Relaxed surfaces of Pt2SbBi (P-6m2)

Miller indices refer to the conventional cell with roughly a = 4.3 Å, c = 5.5 Å. A slab's termination, or an adsorbate's site, needn't be the most stable one. Unless it was free, the lattice is the bulk crystal's, which may come from another functional.

A (10-10) slab (2 Bi, 4 Pt and 2 Sb atoms), relaxed in RPBE with the first 4 atoms held:
8
Lattice="4.3583 0 0 0 5.6093 0 0 0 20.7506" pbc="T T F"
Bi 0 2.805 6.074
Pt 2.179 1.37 7.318
Pt 2.179 4.239 7.318
Sb 0 0 8.496
Bi 2.179 2.805 9.847
Pt 0 1.378 10.975
Pt 0 4.231 10.975
Sb 2.179 0 12.095

A (10-10) slab (2 Bi, 4 Pt and 2 Sb atoms), relaxed in RPBE with the first 4 atoms held:
8
Lattice="4.3583 0 0 0 5.6093 0 0 0 20.7506" pbc="T T F"
Sb 2.179 0 6.198
Pt 0 1.385 7.312
Pt 0 4.224 7.312
Bi 2.179 2.805 8.496
Sb 0 0 9.888
Pt 2.179 1.381 10.972
Pt 2.179 4.228 10.972
Bi 0 2.805 12.227

A (10-10) slab with C added as an adsorbate (4 Bi, 1 C, 8 Pt and 4 Sb atoms), relaxed in RPBE with the first 8 atoms held:
17
Lattice="4.3583 5.6093 0 -4.3583 5.6093 0 0 0 20.7506" pbc="T T F"
Bi 0 2.805 6.074
Bi 0 8.414 6.074
Pt -2.179 4.239 7.318
Pt 2.179 4.239 7.318
Pt -2.179 6.98 7.318
Pt 2.179 6.98 7.318
Sb 0 0 8.496
Sb 0 5.609 8.496
Bi 2.2 2.871 9.834
Bi 2.2 8.347 9.834
Pt 0.094 1.419 10.986
Pt 0.094 9.799 10.986
Pt -0.024 4.202 11.094
Pt -0.024 7.016 11.094
C 1.121 5.609 11.809
Sb -2.21 5.609 12.246
Sb 2.992 5.609 12.754

A (10-10) slab with C added as an adsorbate (4 Bi, 1 C, 8 Pt and 4 Sb atoms), relaxed in RPBE with the first 8 atoms held:
17
Lattice="4.3583 5.6093 0 -4.3583 5.6093 0 0 0 20.7506" pbc="T T F"
Sb -2.179 5.609 6.198
Sb 2.179 5.609 6.198
Pt 0 1.385 7.312
Pt 0 4.224 7.312
Pt 0 6.995 7.312
Pt 0 9.833 7.312
Bi -2.179 2.805 8.496
Bi 2.179 2.805 8.496
Sb 0.004 5.647 9.837
Sb 0.004 11.182 9.837
Pt -2.12 4.268 10.985
Pt 2.239 6.95 10.985
Pt 2.161 4.256 11.092
Pt -2.196 6.963 11.091
C -1.16 8.414 11.817
Bi -0.063 2.805 12.376
Bi 0.808 8.414 12.874

A (10-10) slab (4 Bi, 8 Pt and 4 Sb atoms), relaxed in RPBE with the first 8 atoms held:
16
Lattice="4.3583 5.6093 0 -4.3583 5.6093 0 0 0 20.7506" pbc="T T F"
Bi 0 2.805 6.074
Bi 0 8.414 6.074
Pt -2.179 4.239 7.318
Pt 2.179 4.239 7.318
Pt -2.179 6.98 7.318
Pt 2.179 6.98 7.318
Sb 0 0 8.496
Sb 0 5.609 8.496
Bi -2.166 2.803 9.851
Bi -2.166 8.415 9.851
Pt 0.014 1.376 10.973
Pt 0.013 4.234 10.973
Pt 0.013 6.985 10.973
Pt 0.014 9.842 10.973
Sb -2.167 5.609 12.091
Sb 2.193 5.609 12.093

A (10-10) slab with CH3 added as an adsorbate (4 Bi, 1 C, 3 H, 8 Pt and 4 Sb atoms), relaxed in RPBE with the first 8 atoms held:
20
Lattice="4.3583 5.6093 0 -4.3583 5.6093 0 0 0 20.7506" pbc="T T F"
Bi 0 2.805 6.074
Bi 0 8.414 6.074
Pt -2.179 4.239 7.318
Pt 2.179 4.239 7.318
Pt -2.179 6.98 7.318
Pt 2.179 6.98 7.318
Sb 0 0 8.496
Sb 0 5.609 8.496
Bi 2.18 2.831 9.834
Bi 2.18 8.388 9.834
Pt -0.028 1.39 11.021
Pt 0.028 4.217 11.018
Pt 0.028 7.002 11.018
Pt -0.028 9.829 11.021
Sb -2.175 5.609 11.977
Sb 2.178 5.609 12.101
C -2.172 5.609 14.175
H -2.693 4.709 14.518
H -1.131 5.609 14.515
H -2.693 6.51 14.518

A (10-10) slab with CH3 added as an adsorbate (4 Bi, 1 C, 3 H, 8 Pt and 4 Sb atoms), relaxed in RPBE with the first 8 atoms held:
20
Lattice="4.3583 5.6093 0 -4.3583 5.6093 0 0 0 20.7506" pbc="T T F"
Bi 0 2.805 6.074
Bi 0 8.414 6.074
Pt -2.179 4.239 7.318
Pt 2.179 4.239 7.318
Pt -2.179 6.98 7.318
Pt 2.179 6.98 7.318
Sb 0 0 8.496
Sb 0 5.609 8.496
Bi -2.182 2.878 9.852
Bi 2.182 2.878 9.852
Pt 0 1.414 10.876
Pt 0 7.005 10.953
Pt 0 9.893 10.959
Pt 0 4.232 11.266
Sb -2.227 5.756 12.102
Sb 2.227 5.756 12.102
C 0 3.599 13.323
H -0.895 3.003 13.528
H 0.895 3.003 13.528
H 0 4.496 13.956
